Relaxed surfaces of TaRhSi (Pnma)

Miller indices refer to the conventional cell with roughly a = 6.4 Å, b = 3.7 Å, c = 7.3 Å. A slab's termination, or an adsorbate's site, needn't be the most stable one. Unless it was free, the lattice is the bulk crystal's, which may come from another functional.

A (210) slab (16 Rh, 16 Si and 16 Ta atoms), relaxed in r2SCAN:
48
Lattice="7.2933 0 0 0 9.8254 0 0 0 23.5641" pbc="T T F"
Si 2.765 2.4 7.415
Si 0.882 7.313 7.415
Ta 1.325 4.769 7.865
Ta 2.322 9.682 7.865
Rh 0.506 1.973 8.104
Rh 3.141 6.886 8.104
Rh 4.045 4.251 8.266
Rh 6.895 9.163 8.266
Si 6.332 3.775 8.617
Si 4.608 8.688 8.617
Ta 4.918 1.477 8.696
Ta 6.022 6.39 8.696
Si 0.859 0.401 9.951
Si 2.787 5.313 9.951
Ta 2.387 2.657 10.089
Ta 1.26 7.569 10.089
Rh 0.487 4.775 10.46
Rh 3.16 9.688 10.46
Rh 6.81 2.196 10.663
Rh 4.13 7.108 10.663
Ta 4.96 4.28 11.011
Ta 5.98 9.193 11.011
Si 4.543 1.661 11.275
Si 6.396 6.574 11.275
Si 0.897 3.252 12.289
Si 2.75 8.164 12.289
Ta 1.313 0.633 12.553
Ta 2.333 5.545 12.553
Rh 3.164 2.717 12.901
Rh 0.483 7.63 12.901
Rh 4.133 0.137 13.104
Rh 6.806 5.05 13.104
Ta 6.033 2.256 13.475
Ta 4.906 7.169 13.475
Si 4.506 4.512 13.613
Si 6.434 9.425 13.613
Si 2.685 1.138 14.947
Ta 1.272 3.436 14.868
Si 0.962 6.051 14.947
Ta 2.375 8.348 14.868
Rh 0.398 0.662 15.298
Rh 3.249 5.575 15.298
Rh 4.153 2.939 15.46
Rh 6.787 7.852 15.46
Ta 4.971 0.143 15.699
Ta 5.968 5.056 15.699
Si 6.412 2.513 16.149
Si 4.528 7.425 16.149

A (210) slab with H2O added as an adsorbate (2 H, 1 O, 16 Rh, 16 Si and 16 Ta atoms), relaxed in r2SCAN with the first 24 atoms held:
51
Lattice="7.2933 0 0 0 9.8254 0 0 0 23.5641" pbc="T T F"
Si 2.765 2.4 6.165
Si 0.882 7.313 6.165
Ta 1.325 4.769 6.615
Ta 2.322 9.682 6.615
Rh 0.506 1.973 6.854
Rh 3.141 6.886 6.854
Rh 4.045 4.251 7.016
Rh 6.895 9.163 7.016
Ta 4.918 1.477 7.446
Si 6.332 3.775 7.367
Ta 6.022 6.39 7.446
Si 4.608 8.688 7.367
Si 0.859 0.401 8.701
Si 2.787 5.313 8.701
Ta 2.387 2.657 8.839
Ta 1.26 7.569 8.839
Rh 0.487 4.775 9.21
Rh 3.16 9.688 9.21
Rh 6.81 2.196 9.413
Rh 4.13 7.108 9.413
Ta 4.96 4.28 9.761
Ta 5.98 9.193 9.761
Si 4.543 1.661 10.025
Si 6.396 6.574 10.025
Si 0.892 3.247 11.04
Si 2.748 8.163 11.037
Ta 1.301 0.624 11.307
Ta 2.333 5.544 11.301
Rh 3.163 2.712 11.647
Rh 0.48 7.631 11.654
Rh 4.131 0.135 11.855
Rh 6.808 5.046 11.853
Ta 6.029 2.229 12.223
Ta 4.906 7.172 12.225
Si 4.508 4.507 12.355
Si 6.421 9.425 12.385
Ta 1.278 3.433 13.616
Ta 2.382 8.34 13.613
Si 2.709 1.135 13.673
Si 0.957 6.052 13.69
Rh 3.238 5.559 14.039
Rh 0.408 0.655 14.06
Rh 4.148 2.957 14.203
Rh 6.786 7.852 14.225
Ta 5.976 5.048 14.436
Ta 4.952 0.094 14.563
Si 6.42 2.516 14.876
Si 4.53 7.373 14.899
O 4.328 0.542 16.67
H 4.171 1.502 16.694
H 3.478 0.112 16.834

A (210) slab with NH3 added as an adsorbate (3 H, 1 N, 16 Rh, 16 Si and 16 Ta atoms), relaxed in r2SCAN with the first 24 atoms held:
52
Lattice="7.2933 0 0 0 9.8254 0 0 0 23.5641" pbc="T T F"
Si 2.765 2.4 6.165
Si 0.882 7.313 6.165
Ta 1.325 4.769 6.615
Ta 2.322 9.682 6.615
Rh 0.506 1.973 6.854
Rh 3.141 6.886 6.854
Rh 4.045 4.251 7.016
Rh 6.895 9.163 7.016
Ta 4.918 1.477 7.446
Si 6.332 3.775 7.367
Ta 6.022 6.39 7.446
Si 4.608 8.688 7.367
Si 0.859 0.401 8.701
Si 2.787 5.313 8.701
Ta 2.387 2.657 8.839
Ta 1.26 7.569 8.839
Rh 0.487 4.775 9.21
Rh 3.16 9.688 9.21
Rh 6.81 2.196 9.413
Rh 4.13 7.108 9.413
Ta 4.96 4.28 9.761
Ta 5.98 9.193 9.761
Si 4.543 1.661 10.025
Si 6.396 6.574 10.025
Si 0.893 3.248 11.038
Si 2.749 8.164 11.037
Ta 1.304 0.627 11.309
Ta 2.335 5.546 11.301
Rh 3.163 2.712 11.646
Rh 0.48 7.632 11.655
Rh 4.129 0.136 11.859
Rh 6.809 5.047 11.851
Ta 6.03 2.229 12.223
Ta 4.908 7.172 12.222
Si 4.509 4.505 12.356
Si 6.424 9.427 12.384
Ta 1.285 3.435 13.61
Ta 2.377 8.339 13.614
Si 2.713 1.131 13.687
Si 0.956 6.052 13.69
Rh 3.235 5.561 14.036
Rh 0.409 0.654 14.068
Rh 4.148 2.963 14.201
Rh 6.788 7.853 14.226
Ta 5.975 5.05 14.437
Ta 4.964 0.098 14.57
Si 6.424 2.52 14.87
Si 4.532 7.371 14.893
N 4.382 0.461 16.749
H 3.419 0.174 16.888
H 4.461 1.442 16.997
H 4.968 9.742 17.375

A (112) slab (16 Rh, 16 Si and 16 Ta atoms), relaxed in r2SCAN:
48
Lattice="7.3919 0 0 -3.6132 9.7354 0 0 0 23.4335" pbc="T T F"
Si -0.877 4.571 7.414
Si 2.089 2.127 7.541
Rh 0.537 6.546 7.638
Ta 4.108 3.887 8.011
Rh -2.252 9.725 8.106
Rh 4.184 1.12 8.166
Ta 2.465 8.735 8.171
Ta -0.599 2.071 8.38
Si 2.772 6.099 8.426
Si -0.156 8.612 8.397
Ta -2.1 6.677 8.521
Rh 1.341 4.093 8.571
Rh -1.15 4.425 9.887
Si 4.777 2.497 10.027
Si 0.12 0.035 10.057
Ta 0.72 6.581 10.21
Ta 2.222 1.735 10.26
Rh 3.464 7.453 10.44
Rh -1.378 8.637 10.523
Ta 1.307 9.544 10.635
Ta 3.437 4.672 10.715
Si 0.923 3.969 10.981
Rh -0.516 2.034 11.141
Si -1.826 6.37 11.132
Rh 4.294 2.238 12.292
Si 1.992 7.637 12.301
Si 2.855 0.303 12.453
Ta -3.272 9.335 12.718
Ta -1.141 4.463 12.799
Rh 1.544 5.37 12.91
Rh 4.093 6.554 12.993
Ta 1.557 2.536 13.174
Ta -0.554 7.426 13.224
Si 6.394 1.775 13.407
Si 3.659 4.237 13.376
Rh 1.315 9.582 13.547
Rh 2.438 0.179 14.863
Ta 2.266 7.33 14.913
Si 0.322 5.395 15.036
Si -2.607 7.908 15.007
Ta 4.378 2.2 15.054
Rh -0.405 3.151 15.267
Rh 2.418 4.282 15.328
Ta 5.093 5.272 15.262
Ta 7.063 0.385 15.422
Rh -0.371 7.461 15.796
Si 1.689 2.145 15.892
Si 1.042 9.436 16.019

A (112) slab with H2O added as an adsorbate (2 H, 1 O, 16 Rh, 16 Si and 16 Ta atoms), relaxed in r2SCAN with the first 24 atoms held:
51
Lattice="7.3919 0 0 -3.6132 9.7354 0 0 0 23.4335" pbc="T T F"
Si -0.877 4.571 6.164
Si 2.089 2.127 6.291
Rh 0.537 6.546 6.388
Ta 4.108 3.887 6.761
Rh 4.184 1.12 6.916
Ta 2.465 8.735 6.921
Rh -2.252 9.725 6.856
Ta -0.599 2.071 7.13
Si -0.156 8.612 7.147
Si 2.772 6.099 7.176
Rh 1.341 4.093 7.321
Ta -2.1 6.677 7.271
Rh -1.15 4.425 8.637
Si 0.12 0.035 8.807
Si 4.777 2.497 8.777
Ta 2.222 1.735 9.01
Ta 0.72 6.581 8.96
Rh 3.464 7.453 9.19
Rh -1.378 8.637 9.273
Ta 1.307 9.544 9.385
Ta 3.437 4.672 9.465
Si 0.923 3.969 9.731
Rh -0.516 2.034 9.891
Si -1.826 6.37 9.882
Rh 4.293 2.24 11.041
Si 1.996 7.638 11.052
Si 2.859 0.302 11.205
Ta -1.141 4.451 11.54
Ta -3.268 9.338 11.47
Rh 1.543 5.374 11.66
Rh 4.1 6.552 11.744
Ta 1.565 2.544 11.918
Ta -0.559 7.424 11.961
Si 3.671 4.252 12.141
Si 6.398 1.771 12.154
Rh 1.317 9.583 12.3
Rh 2.439 0.186 13.616
Si 0.272 5.402 13.744
Ta 2.267 7.326 13.66
Ta 4.384 2.216 13.792
Si -2.591 7.893 13.752
Rh -0.386 3.134 14.007
Rh 2.393 4.305 14.079
Ta 5.035 5.269 14.123
Ta 7.082 0.384 14.171
Rh -0.323 7.496 14.54
Si 1.702 2.159 14.646
Si 1.063 9.46 14.772
O 5.398 5.152 16.338
H 5.663 4.225 16.47
H -1.188 5.681 16.476

A (112) slab with NH3 added as an adsorbate (3 H, 1 N, 16 Rh, 16 Si and 16 Ta atoms), relaxed in r2SCAN with the first 24 atoms held:
52
Lattice="7.3919 0 0 -3.6132 9.7354 0 0 0 23.4335" pbc="T T F"
Si -0.877 4.571 6.164
Si 2.089 2.127 6.291
Rh 0.537 6.546 6.388
Ta 4.108 3.887 6.761
Rh 4.184 1.12 6.916
Ta 2.465 8.735 6.921
Rh -2.252 9.725 6.856
Ta -0.599 2.071 7.13
Si -0.156 8.612 7.147
Si 2.772 6.099 7.176
Rh 1.341 4.093 7.321
Ta -2.1 6.677 7.271
Rh -1.15 4.425 8.637
Si 0.12 0.035 8.807
Si 4.777 2.497 8.777
Ta 2.222 1.735 9.01
Ta 0.72 6.581 8.96
Rh 3.464 7.453 9.19
Rh -1.378 8.637 9.273
Ta 1.307 9.544 9.385
Ta 3.437 4.672 9.465
Si 0.923 3.969 9.731
Rh -0.516 2.034 9.891
Si -1.826 6.37 9.882
Rh 4.292 2.242 11.04
Si 1.994 7.637 11.054
Si 2.858 0.303 11.205
Ta -1.138 4.451 11.534
Ta -3.269 9.337 11.469
Rh 1.539 5.373 11.661
Rh 4.1 6.55 11.744
Ta 1.563 2.543 11.92
Ta -0.56 7.424 11.965
Si 3.668 4.253 12.145
Si 6.395 1.773 12.151
Rh 1.317 9.585 12.299
Rh 2.439 0.185 13.618
Ta 2.262 7.319 13.661
Si -2.595 7.899 13.748
Ta 4.382 2.222 13.79
Si 0.263 5.398 13.754
Rh -0.391 3.132 14.007
Rh 2.38 4.306 14.081
Ta 5.033 5.289 14.125
Ta 7.083 0.389 14.165
Rh -0.328 7.494 14.541
Si 1.704 2.159 14.65
Si 1.065 9.46 14.772
N 5.157 5.212 16.403
H 4.467 4.545 16.736
H -1.315 4.886 16.685
H 4.979 6.11 16.842
